Relaxed point defects in Ge3S4F4 (P-4)

Each is one defect in a periodic cell, named by the atoms that it adds and removes. Nearby atoms may have rearranged, and its site needn't be the most stable one. Unless it was free, the lattice is the bulk crystal's, which may come from another functional.

O in place of one F atom (F23Ge18OS24, charge -1), loosely relaxed in r2SCAN+rVV10:
66
Lattice="-5.2526 -5.2526 -7.7369 -5.2526 -5.2526 7.7369 -5.2526 10.5051 0" pbc="T T T"
S -9.219 1.413 -6.588
S -6.509 -1.338 -6.489
Ge -7.924 0.021 -5.485
F -6.91 -4.203 -4.454
F -8.853 -1.054 -4.48
F -7.011 1.083 -4.451
F -8.586 4.438 -4.2
F -4.215 -3.518 -3.284
F -9.487 1.737 -3.315
F -6.209 3.521 -3.325
F -9.409 -3.554 -3.225
F -6.377 -1.67 -3.216
F -11.634 3.572 -3.235
Ge -10.497 -2.597 -2.263
Ge -5.275 -2.606 -2.25
Ge -10.562 2.609 -2.263
Ge -5.166 2.614 -2.273
S -6.783 6.342 -1.276
S -9.153 -6.491 -1.22
S -6.624 -3.978 -1.195
S -3.883 -1.269 -1.207
S -9.138 -1.222 -1.217
S -11.894 1.228 -1.203
S -6.562 1.287 -1.217
S -9.191 3.947 -1.184
S -3.838 4.007 -1.226
S -11.869 -3.9 -1.15
Ge -5.248 5.301 -0.073
Ge -5.272 -5.256 0.029
Ge -10.503 -5.229 0.013
Ge -10.499 0.013 0.047
Ge -5.219 0.016 0.029
S -9.219 -3.87 1.228
S -3.992 -3.897 1.242
S -6.499 -1.343 1.245
S -14.46 1.252 1.184
S -9.141 1.407 1.155
S -3.935 1.363 1.231
S -11.808 3.881 1.218
S -6.449 3.917 1.216
S -6.523 9.063 1.222
S -11.701 -1.267 1.37
Ge -7.895 -5.258 2.307
Ge -7.863 0.034 2.296
Ge -2.561 -0.035 2.264
Ge -7.854 5.238 2.265
Ge -12.948 0.244 2.464
F -8.797 4.119 3.198
F -8.904 -6.302 3.264
F -6.943 -4.191 3.292
F -8.8 -1.055 3.276
F -3.572 -1.029 3.279
F -6.912 1.065 3.322
O -12.02 1.458 3.328
F -6.955 6.293 3.315
F -9.515 1.548 4.288
F -6.277 3.563 4.413
F -11.73 3.765 4.427
F -9.347 -3.606 4.495
F -4.161 -3.549 4.487
F -6.358 -1.755 4.541
Ge -11.086 2.164 4.758
Ge -5.251 -2.677 5.525
S -9.381 3.627 6.326
S -6.531 -4.031 6.636
Ge -10.349 4.998 7.638

O in place of one F atom (F23Ge18OS24, charge +1), loosely relaxed in r2SCAN+rVV10:
66
Lattice="-5.2526 -5.2526 -7.7369 -5.2526 -5.2526 7.7369 -5.2526 10.5051 0" pbc="T T T"
Ge -10.321 5.344 -7.483
S -6.608 -1.316 -6.564
Ge -8.106 0.036 -5.694
Ge -7.774 5.293 -4.983
F -7.299 1.283 -4.791
F -8.99 -0.973 -4.595
F -6.945 -4.139 -4.416
F -8.881 4.186 -4.245
O -6.666 5.972 -3.591
F -4.454 1.415 -3.506
F -6.232 -1.647 -3.352
F -9.566 1.633 -3.281
F -9.399 -3.475 -3.215
F -4.108 -3.545 -3.222
F -6.56 3.316 -3.191
F -11.685 3.522 -3.201
Ge -5.379 2.333 -2.369
Ge -10.529 -2.571 -2.256
Ge -5.218 -2.564 -2.288
Ge -10.572 2.592 -2.245
S -6.773 6.46 -2.056
S -3.964 3.774 -1.478
S -11.894 -3.94 -1.202
S -6.587 -3.906 -1.224
S -3.822 -1.23 -1.229
S -6.673 1.051 -1.168
S -9.162 3.944 -1.22
S -9.092 -6.481 -1.149
S -9.208 -1.218 -1.124
S -11.918 1.302 -1.066
Ge -5.397 5.018 -0.371
Ge -10.521 -5.215 0.001
Ge -5.199 -5.183 -0.04
Ge -5.213 -0.082 0.079
Ge -10.53 0.056 0.144
S -4.253 6.521 0.803
S -6.589 3.77 1.025
S -9.001 6.662 1.033
S -9.254 -3.834 1.197
S -6.449 -1.443 1.321
S -3.976 1.347 1.251
S -9.173 1.384 1.306
S -11.687 4.021 1.26
S -6.39 9.171 1.34
S -11.704 -1.255 1.549
S -14.291 1.436 1.542
Ge -7.783 5.236 2.184
Ge -7.875 -5.16 2.281
Ge -7.821 -0.04 2.319
Ge -2.599 0.007 2.334
F -8.735 -6.341 3.233
F -8.763 4.241 3.213
F -6.795 6.243 3.19
F -7.043 -4.061 3.341
F -8.778 -1.129 3.281
F -3.543 -1.075 3.309
F -6.888 1.025 3.328
F -11.381 3.84 4.337
F -6.327 3.585 4.432
F -4.157 -3.55 4.467
F -9.291 1.878 4.472
F -6.328 -1.716 4.606
Ge -10.376 2.887 5.379
Ge -5.165 -2.619 5.53
S -6.45 -3.968 6.719
S -9.031 4.039 6.67

O in place of one F atom (F23Ge18OS24, atomic moments summing to 0.6 μB), loosely relaxed in r2SCAN+rVV10:
66
Lattice="-5.2526 -5.2526 -7.7369 -5.2526 -5.2526 7.7369 -5.2526 10.5051 0" pbc="T T T"
S -9.299 1.368 -6.588
S -6.55 -1.323 -6.5
Ge -7.924 0.068 -5.48
F -7.006 1.192 -4.521
F -6.935 -4.145 -4.423
F -8.81 -0.975 -4.409
F -8.723 4.285 -4.326
F -9.503 1.756 -3.366
F -9.438 -3.541 -3.306
F -11.564 -1.675 -3.289
F -6.241 -1.694 -3.285
F -6.242 3.607 -3.329
F -4.058 -3.538 -3.158
F -11.628 3.63 -3.249
Ge -10.507 -2.626 -2.291
Ge -5.226 2.613 -2.316
Ge -10.536 2.662 -2.302
Ge -5.205 -2.601 -2.227
S -11.91 1.292 -1.27
S -3.871 3.978 -1.252
S -9.135 -6.472 -1.216
S -11.871 -3.959 -1.198
S -6.577 -3.971 -1.197
S -9.162 -1.27 -1.195
S -3.849 -1.242 -1.161
S -6.598 1.275 -1.245
S -9.139 3.961 -1.214
S -6.788 6.425 -1.139
Ge -10.501 -5.232 0.02
Ge -10.569 0.016 -0.048
Ge -5.219 0.05 0.021
Ge -10.473 5.245 0.021
Ge -5.271 5.195 -0.037
Ge -15.633 0.079 0.06
S -12.045 -1.303 1.035
S -6.489 -1.339 1.217
S -9.283 1.336 1.203
S -3.947 1.415 1.225
S -11.777 3.882 1.201
S -6.458 9.201 1.228
S -9.237 -3.875 1.264
S -3.954 -3.92 1.27
S -6.468 3.834 1.267
S -9.315 -9.003 1.423
Ge -7.854 -5.248 2.295
Ge -7.888 -0.006 2.263
Ge -2.585 0.029 2.291
Ge -7.848 5.194 2.318
Ge -13.136 0.137 2.36
F -8.83 -1.096 3.238
O -11.986 1.183 3.2
F -8.729 -6.332 3.34
F -6.887 -4.204 3.291
F -3.573 -1.006 3.279
F -7 1.098 3.268
F -8.778 4.112 3.303
F -6.918 6.292 3.292
F -9.413 -3.581 4.427
F -4.148 -3.491 4.43
F -6.326 -1.684 4.474
F -9.51 1.426 4.531
F -11.365 3.47 4.589
Ge -11.212 1.738 4.654
Ge -5.229 -2.608 5.461
S -6.553 -3.968 6.555
S -8.999 4.114 6.629
